Relaxed surfaces of P2S3 (P21/c)

Miller indices refer to the conventional cell with roughly a = 4.3 Å, b = 9.6 Å, c = 11.7 Å, beta = 111.1°. A slab's termination, or an adsorbate's site, needn't be the most stable one. Unless it was free, the lattice is the bulk crystal's, which may come from another functional.

A (010) slab (16 P and 24 S atoms), relaxed in r2SCAN+rVV10:
40
Lattice="4.3725 0 0 -0.1095 10.7742 0 0 0 30.6922" pbc="T T F"
S 2.376 9.118 6.837
S 2.431 4.355 6.94
P 3.761 10.589 7.483
P 3.846 2.91 7.583
S 0.465 6.719 7.75
S 2.706 1.332 8.484
P 1.636 5.214 8.736
P 1.605 8.292 8.659
S 0.187 9.739 9.278
S 0.245 3.743 9.404
S 4.059 7.021 11.626
S 4.114 1.05 11.799
P 2.669 5.556 12.301
P 2.689 2.48 12.437
S 1.593 9.448 12.56
S 3.833 4.06 13.327
P 0.45 7.866 13.449
P 0.534 0.169 13.581
S 1.876 6.435 14.084
S 1.924 1.634 14.259
S 2.339 9.141 16.433
S 2.387 4.339 16.608
P 3.729 10.605 17.111
P 3.813 2.908 17.243
S 0.43 6.714 17.366
S 2.67 1.327 18.132
P 1.574 8.294 18.255
P 1.594 5.218 18.391
S 0.149 9.724 18.893
S 0.204 3.753 19.066
S 4.018 7.031 21.288
S 4.076 1.035 21.415
P 2.658 2.483 22.033
P 2.627 5.56 21.956
S 1.556 9.442 22.209
S 3.798 4.055 22.942
P 0.417 7.865 23.11
P 0.502 0.185 23.21
S 1.832 6.419 23.753
S 1.887 1.656 23.855
